Relaxed structures: Immm Rb2PtS2(011) on I-42d CuAlS2(101)

6 cells of Rb2PtS2(011) on 4 of CuAlS2(101), with [100] along [010]; the film is strained by −3.4% and −4.0% in the plane and +3.8% along its normal. The learned potential PET-MAD placed the film on the substrate, for up to three pairs of terminations. DFT then relaxed up to 6 Å on each side of the interface, with the rest of the substrate held and the rest of the film rigid, and the same atoms of each slab alone.

The interface (32 Al, 32 Cu, 24 Pt, 48 Rb and 112 S atoms), relaxed in r2SCAN+rVV10:
248
Lattice="-10.5544 0 0 0 -11.7037 0 0 0 56" pbc="T T F"
S -9.227 -10.077 7.186
S -3.95 -10.077 7.186
S -6.588 -4.226 7.186
S -1.311 -4.226 7.186
S -9.247 -6.526 8.118
S -3.97 -6.526 8.118
S -6.609 -0.674 8.118
S -1.332 -0.674 8.118
Al -8.329 -8.5 8.344
Al -3.052 -8.5 8.344
Al -5.691 -2.648 8.344
Al -0.414 -2.648 8.344
Al -10.543 -10.731 8.824
Al -5.266 -10.731 8.824
Al -7.905 -4.879 8.824
Al -2.627 -4.879 8.824
S -6.504 -8.913 9.528
S -1.227 -8.913 9.528
S -9.143 -3.061 9.528
S -3.866 -3.061 9.528
Cu -10.398 -7.129 9.987
Cu -5.121 -7.129 9.987
Cu -7.759 -1.278 9.987
Cu -2.482 -1.278 9.987
S -9.264 -11.287 10.641
S -3.987 -11.287 10.641
S -6.626 -5.435 10.641
S -1.349 -5.435 10.641
Cu -7.958 -9.496 11.19
Cu -2.68 -9.496 11.19
Cu -5.319 -3.644 11.19
Cu -0.042 -3.644 11.19
S -9.222 -7.7 11.867
S -3.945 -7.7 11.867
S -6.584 -1.848 11.867
S -1.307 -1.848 11.867
Al -7.916 -5.949 12.415
Al -2.639 -5.949 12.415
Al -5.277 -0.097 12.415
Al 0 -0.097 12.415
S -6.562 -10.04 13.004
S -1.284 -10.04 13.004
S -9.2 -4.188 13.004
S -3.923 -4.188 13.004
Al -5.277 -8.28 13.592
Al 0 -8.28 13.592
Al -7.916 -2.428 13.592
Al -2.639 -2.428 13.592
S -6.596 -6.535 14.15
S -1.319 -6.535 14.15
S -9.235 -0.683 14.15
S -3.958 -0.683 14.15
Cu -7.916 -10.611 14.77
Cu -2.639 -10.611 14.77
Cu -5.277 -4.759 14.77
Cu 0 -4.759 14.77
S -9.27 -8.85 15.359
S -3.993 -8.85 15.359
S -6.631 -2.999 15.359
S -1.354 -2.999 15.359
Cu -7.916 -7.09 15.948
Cu -2.639 -7.09 15.948
Cu -5.277 -1.238 15.948
Cu 0 -1.238 15.948
S -6.596 -11.166 16.567
S -1.319 -11.166 16.567
S -9.235 -5.314 16.567
S -3.958 -5.314 16.567
Al -5.277 -9.421 17.125
Al 0 -9.421 17.125
Al -7.916 -3.569 17.125
Al -2.639 -3.569 17.125
S -6.562 -7.661 17.714
S -1.284 -7.661 17.714
S -9.2 -1.809 17.714
S -3.923 -1.809 17.714
Al -5.277 -5.9 18.303
Al 0 -5.9 18.303
Al -7.916 -0.048 18.303
Al -2.639 -0.048 18.303
S -9.235 -10.007 18.86
S -3.958 -10.007 18.86
S -6.596 -4.156 18.86
S -1.319 -4.156 18.86
Cu -7.916 -8.231 19.48
Cu -2.639 -8.231 19.48
Cu -5.277 -2.379 19.48
Cu 0 -2.379 19.48
S -9.234 -6.468 20.062
S -3.981 -6.471 20.057
S -6.619 -0.622 20.081
S -1.327 -0.611 20.059
Cu -10.504 -10.584 20.723
Cu -5.291 -10.553 20.669
Cu -7.88 -4.723 20.709
Cu -2.687 -4.685 20.652
S -1.293 -8.789 21.225
S -6.576 -8.737 21.244
S -9.184 -2.902 21.221
S -3.995 -2.901 21.273
Al -10.496 -7.095 21.833
Al -5.24 -7.036 21.848
Al -2.628 -1.2 21.809
Al -7.856 -1.215 21.891
S -1.195 -5.277 22.276
S -9.035 -11.075 22.423
S -3.887 -11.132 22.381
S -6.471 -5.239 22.448
Al -10.495 -3.512 22.945
Al -2.587 -9.354 22.991
Al -7.722 -9.328 23.1
Al -5.188 -3.469 23.126
Cu -0.323 -11.403 23.548
Cu -2.957 -5.585 23.539
S -1.258 -1.745 23.529
S -9.22 -7.677 23.645
S -3.913 -7.604 23.592
Cu -8.271 -5.632 23.636
Cu -5.633 -11.568 23.681
S -6.691 -1.841 23.773
S -1.479 -9.957 24.769
S -6.462 -9.849 24.813
S -9.521 -4.192 24.763
S -3.879 -4.009 24.788
Cu -10.417 -8.508 25.361
Cu -2.15 -2.689 25.368
Cu -4.675 -8.657 25.542
Cu -8.103 -2.604 25.48
Rb -3.541 -11.573 26.727
Rb -1.731 -5.739 26.734
Rb -10.444 -11.599 26.975
Rb -5.37 -5.559 27.039
Rb -8.77 -5.714 27.302
Rb -6.948 -11.45 27.367
S -3.645 -8.33 27.518
S -1.725 -2.472 27.526
S -10.506 -8.305 27.57
S -5.215 -2.371 27.749
S -8.615 -2.346 27.669
S -7.014 -8.136 27.854
Pt -1.772 -9.265 28.721
Pt -10.467 -3.338 28.778
Pt -3.436 -3.367 28.88
Pt -8.793 -9.144 28.963
Pt -5.273 -9.149 29.001
Pt -6.945 -3.274 29.016
S -1.625 -4.316 30.037
S -3.448 -10.143 30.093
S -0.073 -10.124 30.076
S -8.79 -4.162 30.21
S -5.167 -4.191 30.248
S -7.05 -9.971 30.327
Rb -3.446 -6.895 30.7
Rb -1.743 -1.103 30.73
Rb -10.505 -6.931 30.788
Rb -8.784 -0.981 30.8
Rb -5.237 -0.975 30.806
Rb -6.982 -6.784 30.855
Rb -8.76 -9.81 33.064
Rb -5.242 -9.81 33.064
Rb -1.724 -9.81 33.064
Rb -10.519 -3.959 33.064
Rb -7.001 -3.959 33.064
Rb -3.483 -3.959 33.064
S -8.759 -6.601 33.653
S -5.24 -6.601 33.653
S -1.722 -6.601 33.653
S -10.518 -0.749 33.653
S -7 -0.749 33.653
S -3.481 -0.749 33.653
Pt -10.517 -7.482 34.935
Pt -6.999 -7.482 34.935
Pt -3.481 -7.482 34.935
Pt -8.758 -1.63 34.935
Pt -5.24 -1.63 34.935
Pt -1.722 -1.63 34.935
S -8.758 -8.366 36.214
S -5.24 -8.366 36.214
S -1.722 -8.366 36.214
S -10.518 -2.514 36.214
S -6.999 -2.514 36.214
S -3.481 -2.514 36.214
Rb -10.518 -11.009 36.804
Rb -7 -11.009 36.804
Rb -3.482 -11.009 36.804
Rb -8.759 -5.158 36.804
Rb -5.241 -5.158 36.804
Rb -1.723 -5.158 36.804
Rb -10.519 -8.112 39.116
Rb -7.001 -8.112 39.116
Rb -3.483 -8.112 39.116
Rb -8.76 -2.26 39.116
Rb -5.242 -2.26 39.116
Rb -1.724 -2.26 39.116
S -8.759 -10.754 39.706
S -5.24 -10.754 39.706
S -1.722 -10.754 39.706
S -10.518 -4.902 39.706
S -7 -4.902 39.706
S -3.481 -4.902 39.706
Pt -10.517 -11.635 40.988
Pt -6.999 -11.635 40.988
Pt -3.481 -11.635 40.988
Pt -8.758 -5.784 40.988
Pt -5.24 -5.784 40.988
Pt -1.722 -5.784 40.988
S -10.518 -6.668 42.266
S -6.999 -6.668 42.266
S -3.481 -6.668 42.266
S -8.758 -0.816 42.266
S -5.24 -0.816 42.266
S -1.722 -0.816 42.266
Rb -8.759 -9.311 42.857
Rb -5.241 -9.311 42.857
Rb -1.723 -9.311 42.857
Rb -10.518 -3.459 42.857
Rb -7 -3.459 42.857
Rb -3.482 -3.459 42.857
Rb -8.76 -6.394 45.111
Rb -5.242 -6.394 45.111
Rb -1.724 -6.394 45.111
Rb -10.519 -0.542 45.111
Rb -7.001 -0.542 45.111
Rb -3.483 -0.542 45.111
S -10.521 -9.033 45.75
S -7.003 -9.033 45.75
S -3.485 -9.033 45.75
S -8.762 -3.182 45.75
S -5.244 -3.182 45.75
S -1.726 -3.182 45.75
Pt -8.762 -9.961 47.004
Pt -5.244 -9.961 47.004
Pt -1.725 -9.961 47.004
Pt -10.521 -4.109 47.004
Pt -7.003 -4.109 47.004
Pt -3.485 -4.109 47.004
S -10.519 -10.844 48.279
S -7.001 -10.844 48.279
S -3.483 -10.844 48.279
S -8.76 -4.992 48.279
S -5.242 -4.992 48.279
S -1.724 -4.992 48.279
Rb -10.514 -7.61 48.834
Rb -6.996 -7.61 48.834
Rb -3.478 -7.61 48.834
Rb -8.755 -1.758 48.834
Rb -5.237 -1.758 48.834
Rb -1.719 -1.758 48.834

The strained slab of Immm Rb2PtS2(011) alone (24 Pt, 48 Rb and 48 S atoms), relaxed in r2SCAN+rVV10:
120
Lattice="-10.5544 0 0 0 -11.7037 0 0 0 35.84" pbc="T T F"
Rb -10.508 -11.487 7.081
Rb -6.988 -11.488 7.091
Rb -3.473 -11.49 7.086
Rb -8.749 -5.635 7.083
Rb -5.228 -5.638 7.087
Rb -1.714 -5.637 7.088
S -10.508 -8.266 7.578
S -6.99 -8.264 7.579
S -3.472 -8.268 7.577
S -8.749 -2.413 7.578
S -5.231 -2.416 7.577
S -1.713 -2.413 7.577
Pt -8.749 -9.147 8.867
Pt -5.231 -9.147 8.867
Pt -1.713 -9.149 8.866
Pt -10.508 -3.296 8.867
Pt -6.99 -3.296 8.867
Pt -3.472 -3.296 8.867
S -10.508 -10.059 10.144
S -6.99 -10.057 10.146
S -3.472 -10.059 10.144
S -8.749 -4.207 10.144
S -5.231 -4.207 10.144
S -1.713 -4.206 10.145
Rb -10.509 -6.863 10.762
Rb -6.99 -6.862 10.764
Rb -3.471 -6.864 10.763
Rb -8.749 -1.011 10.763
Rb -5.231 -1.013 10.765
Rb -1.713 -1.01 10.761
Rb -8.751 -9.797 13.029
Rb -5.233 -9.797 13.029
Rb -1.715 -9.797 13.029
Rb -10.51 -3.945 13.029
Rb -6.992 -3.945 13.029
Rb -3.474 -3.945 13.029
S -8.749 -6.587 13.618
S -5.231 -6.587 13.618
S -1.713 -6.587 13.618
S -10.508 -0.736 13.618
S -6.99 -0.736 13.618
S -3.472 -0.736 13.618
Pt -10.508 -7.469 14.9
Pt -6.99 -7.469 14.9
Pt -3.472 -7.469 14.9
Pt -8.749 -1.617 14.9
Pt -5.231 -1.617 14.9
Pt -1.713 -1.617 14.9
S -8.749 -8.353 16.178
S -5.231 -8.353 16.178
S -1.713 -8.353 16.178
S -10.508 -2.501 16.178
S -6.99 -2.501 16.178
S -3.472 -2.501 16.178
Rb -10.508 -10.996 16.769
Rb -6.99 -10.996 16.769
Rb -3.472 -10.996 16.769
Rb -8.749 -5.144 16.769
Rb -5.231 -5.144 16.769
Rb -1.713 -5.144 16.769
Rb -10.51 -8.099 19.081
Rb -6.992 -8.099 19.081
Rb -3.474 -8.099 19.081
Rb -8.751 -2.247 19.081
Rb -5.233 -2.247 19.081
Rb -1.715 -2.247 19.081
S -8.749 -10.741 19.671
S -5.231 -10.741 19.671
S -1.713 -10.741 19.671
S -10.508 -4.889 19.671
S -6.99 -4.889 19.671
S -3.472 -4.889 19.671
Pt -10.508 -11.622 20.953
Pt -6.99 -11.622 20.953
Pt -3.472 -11.622 20.953
Pt -8.749 -5.77 20.953
Pt -5.231 -5.77 20.953
Pt -1.713 -5.77 20.953
S -10.508 -6.654 22.231
S -6.99 -6.654 22.231
S -3.472 -6.654 22.231
S -8.749 -0.802 22.231
S -5.231 -0.802 22.231
S -1.713 -0.802 22.231
Rb -8.749 -9.298 22.822
Rb -5.231 -9.298 22.822
Rb -1.713 -9.298 22.822
Rb -10.508 -3.446 22.822
Rb -6.99 -3.446 22.822
Rb -3.472 -3.446 22.822
Rb -8.751 -6.381 25.076
Rb -5.232 -6.381 25.076
Rb -1.714 -6.381 25.076
Rb -10.51 -0.529 25.076
Rb -6.992 -0.529 25.076
Rb -3.473 -0.529 25.076
S -10.512 -9.02 25.715
S -6.994 -9.02 25.715
S -3.476 -9.02 25.715
S -8.753 -3.168 25.715
S -5.235 -3.168 25.715
S -1.717 -3.168 25.715
Pt -8.752 -9.948 26.969
Pt -5.234 -9.948 26.969
Pt -1.716 -9.948 26.969
Pt -10.511 -4.096 26.969
Pt -6.993 -4.096 26.969
Pt -3.475 -4.096 26.969
S -10.51 -10.831 28.244
S -6.992 -10.831 28.244
S -3.474 -10.831 28.244
S -8.751 -4.979 28.244
S -5.233 -4.979 28.244
S -1.715 -4.979 28.244
Rb -10.505 -7.597 28.799
Rb -6.987 -7.597 28.799
Rb -3.468 -7.597 28.799
Rb -8.746 -1.745 28.799
Rb -5.228 -1.745 28.799
Rb -1.709 -1.745 28.799

The interface (32 Al, 32 Cu, 24 Pt, 48 Rb and 112 S atoms), relaxed in r2SCAN+rVV10:
248
Lattice="-10.5544 0 0 0 -11.7037 0 0 0 56" pbc="T T F"
S -6.93 -7.724 6.904
S -1.652 -7.724 6.904
S -9.568 -1.872 6.904
S -4.291 -1.872 6.904
Cu -5.374 -9.02 7.514
Cu -0.097 -9.02 7.514
Cu -8.013 -3.168 7.514
Cu -2.736 -3.168 7.514
Cu -5.603 -6.449 8.142
Cu -0.326 -6.449 8.142
Cu -8.242 -0.597 8.142
Cu -2.965 -0.597 8.142
S -9.125 -10.178 8.443
S -3.848 -10.178 8.443
S -6.486 -4.327 8.443
S -1.209 -4.327 8.443
Al -7.831 -8.316 8.847
Al -2.554 -8.316 8.847
Al -10.469 -2.465 8.847
Al -5.192 -2.465 8.847
S -9.165 -6.591 9.56
S -3.888 -6.591 9.56
S -6.527 -0.739 9.56
S -1.249 -0.739 9.56
Al -5.286 -10.641 10.142
Al -0.009 -10.641 10.142
Al -7.925 -4.789 10.142
Al -2.648 -4.789 10.142
S -6.608 -8.902 10.699
S -1.331 -8.902 10.699
S -9.246 -3.051 10.699
S -3.969 -3.051 10.699
Cu -5.279 -7.133 11.303
Cu -0.001 -7.133 11.303
Cu -7.917 -1.281 11.303
Cu -2.64 -1.281 11.303
S -9.27 -11.23 11.898
S -3.993 -11.23 11.898
S -6.631 -5.378 11.898
S -1.354 -5.378 11.898
Cu -7.916 -9.47 12.487
Cu -2.639 -9.47 12.487
Cu -5.277 -3.618 12.487
Cu 0 -3.618 12.487
S -9.235 -7.693 13.107
S -3.958 -7.693 13.107
S -6.596 -1.842 13.107
S -1.319 -1.842 13.107
Al -7.916 -5.949 13.665
Al -2.639 -5.949 13.665
Al -5.277 -0.097 13.665
Al 0 -0.097 13.665
S -6.562 -10.04 14.253
S -1.284 -10.04 14.253
S -9.2 -4.188 14.253
S -3.923 -4.188 14.253
Al -5.277 -8.28 14.842
Al 0 -8.28 14.842
Al -7.916 -2.428 14.842
Al -2.639 -2.428 14.842
S -6.596 -6.535 15.4
S -1.319 -6.535 15.4
S -9.235 -0.683 15.4
S -3.958 -0.683 15.4
Cu -7.916 -10.611 16.02
Cu -2.639 -10.611 16.02
Cu -5.277 -4.759 16.02
Cu 0 -4.759 16.02
S -9.27 -8.85 16.608
S -3.993 -8.85 16.608
S -6.631 -2.999 16.608
S -1.354 -2.999 16.608
Cu -7.916 -7.09 17.197
Cu -2.639 -7.09 17.197
Cu -5.277 -1.238 17.197
Cu 0 -1.238 17.197
S -6.596 -11.166 17.817
S -1.319 -11.166 17.817
S -9.235 -5.314 17.817
S -3.958 -5.314 17.817
Al -5.277 -9.421 18.375
Al 0 -9.421 18.375
Al -7.916 -3.569 18.375
Al -2.639 -3.569 18.375
S -6.562 -7.661 18.964
S -1.284 -7.661 18.964
S -9.2 -1.809 18.964
S -3.923 -1.809 18.964
Al -10.526 -5.917 19.561
Al -5.247 -5.918 19.561
Al -7.885 -0.067 19.562
Al -2.609 -0.064 19.56
S -9.205 -10.014 20.089
S -3.927 -10.013 20.089
S -6.565 -4.162 20.088
S -1.289 -4.161 20.09
Cu -7.944 -8.223 20.822
Cu -2.663 -8.223 20.822
Cu -5.302 -2.373 20.824
Cu -0.028 -2.37 20.821
S -1.323 -0.54 21.349
S -9.244 -6.397 21.354
S -3.961 -6.395 21.351
S -6.604 -0.549 21.356
Cu -10.354 -10.555 22.015
Cu -5.069 -10.57 22.014
Cu -7.714 -4.709 22.012
Cu -2.432 -4.712 22.018
S -6.437 -8.786 22.441
S -1.176 -8.781 22.461
S -9.087 -2.933 22.452
S -3.803 -2.93 22.451
Al -10.517 -6.967 23.191
Al -5.237 -6.973 23.18
Al -7.885 -1.121 23.188
Al -2.592 -1.116 23.183
Al -8.436 -9.157 23.36
Al -3.17 -9.164 23.396
Al -5.796 -3.309 23.378
Al -0.531 -3.307 23.38
S -9.2 -11.171 23.899
S -3.93 -11.186 23.901
S -6.563 -5.325 23.893
S -1.29 -5.328 23.907
S -9.151 -7.655 24.774
S -3.907 -7.66 24.794
S -6.541 -1.821 24.789
S -1.24 -1.791 24.781
Rb -6.77 -9.734 27.032
Rb -8.537 -3.893 27.002
Rb -10.309 -9.747 27.211
Rb -5.04 -3.886 27.241
Rb -3.285 -9.745 27.368
Rb -1.524 -3.896 27.357
S -6.792 -6.55 27.881
S -10.31 -6.497 27.942
S -8.548 -0.693 27.883
S -5.034 -0.662 27.929
S -3.281 -6.477 27.982
S -1.517 -0.617 27.988
Pt -8.551 -7.448 29.154
Pt -5.039 -7.431 29.18
Pt -1.515 -7.412 29.197
Pt -10.307 -1.577 29.173
Pt -6.795 -1.598 29.156
Pt -3.276 -1.561 29.2
S -10.308 -8.357 30.429
S -6.798 -8.391 30.389
S -8.552 -2.535 30.389
S -5.038 -2.511 30.427
S -3.277 -8.335 30.464
S -1.51 -2.479 30.465
Rb -8.551 -11.006 31.003
Rb -5.041 -10.995 31.038
Rb -6.8 -5.156 31.004
Rb -10.305 -5.138 31.038
Rb -1.512 -10.978 31.073
Rb -3.275 -5.128 31.072
Rb -8.553 -8.09 33.319
Rb -5.035 -8.09 33.319
Rb -1.517 -8.09 33.319
Rb -10.312 -2.238 33.319
Rb -6.794 -2.238 33.319
Rb -3.276 -2.238 33.319
S -10.31 -10.732 33.908
S -6.792 -10.732 33.908
S -3.274 -10.732 33.908
S -8.551 -4.88 33.908
S -5.033 -4.88 33.908
S -1.515 -4.88 33.908
Pt -8.551 -11.614 35.191
Pt -5.033 -11.614 35.191
Pt -1.515 -11.614 35.191
Pt -10.31 -5.762 35.191
Pt -6.792 -5.762 35.191
Pt -3.274 -5.762 35.191
S -8.551 -6.646 36.469
S -5.033 -6.646 36.469
S -1.515 -6.646 36.469
S -10.31 -0.794 36.469
S -6.792 -0.794 36.469
S -3.274 -0.794 36.469
Rb -10.311 -9.289 37.06
Rb -6.792 -9.289 37.06
Rb -3.274 -9.289 37.06
Rb -8.552 -3.437 37.06
Rb -5.034 -3.437 37.06
Rb -1.515 -3.437 37.06
Rb -10.312 -6.392 39.372
Rb -6.794 -6.392 39.372
Rb -3.276 -6.392 39.372
Rb -8.553 -0.54 39.372
Rb -5.035 -0.54 39.372
Rb -1.517 -0.54 39.372
S -8.551 -9.034 39.961
S -5.033 -9.034 39.961
S -1.515 -9.034 39.961
S -10.31 -3.182 39.961
S -6.792 -3.182 39.961
S -3.274 -3.182 39.961
Pt -10.31 -9.915 41.243
Pt -6.792 -9.915 41.243
Pt -3.274 -9.915 41.243
Pt -8.551 -4.063 41.243
Pt -5.033 -4.063 41.243
Pt -1.515 -4.063 41.243
S -8.551 -10.799 42.521
S -5.033 -10.799 42.521
S -1.515 -10.799 42.521
S -10.31 -4.947 42.521
S -6.792 -4.947 42.521
S -3.274 -4.947 42.521
Rb -8.552 -7.591 43.112
Rb -5.033 -7.591 43.112
Rb -1.515 -7.591 43.112
Rb -10.311 -1.739 43.112
Rb -6.792 -1.739 43.112
Rb -3.274 -1.739 43.112
Rb -10.312 -10.525 45.366
Rb -6.794 -10.525 45.366
Rb -3.276 -10.525 45.366
Rb -8.553 -4.673 45.366
Rb -5.035 -4.673 45.366
Rb -1.516 -4.673 45.366
S -10.314 -7.313 46.005
S -6.796 -7.313 46.005
S -3.278 -7.313 46.005
S -8.555 -1.461 46.005
S -5.037 -1.461 46.005
S -1.519 -1.461 46.005
Pt -8.555 -8.241 47.259
Pt -5.036 -8.241 47.259
Pt -1.518 -8.241 47.259
Pt -10.314 -2.389 47.259
Pt -6.795 -2.389 47.259
Pt -3.277 -2.389 47.259
S -10.312 -9.124 48.535
S -6.794 -9.124 48.535
S -3.276 -9.124 48.535
S -8.553 -3.272 48.535
S -5.035 -3.272 48.535
S -1.517 -3.272 48.535
Rb -10.307 -5.89 49.089
Rb -6.789 -5.89 49.089
Rb -3.271 -5.89 49.089
Rb -8.548 -0.038 49.089
Rb -5.03 -0.038 49.089
Rb -1.512 -0.038 49.089
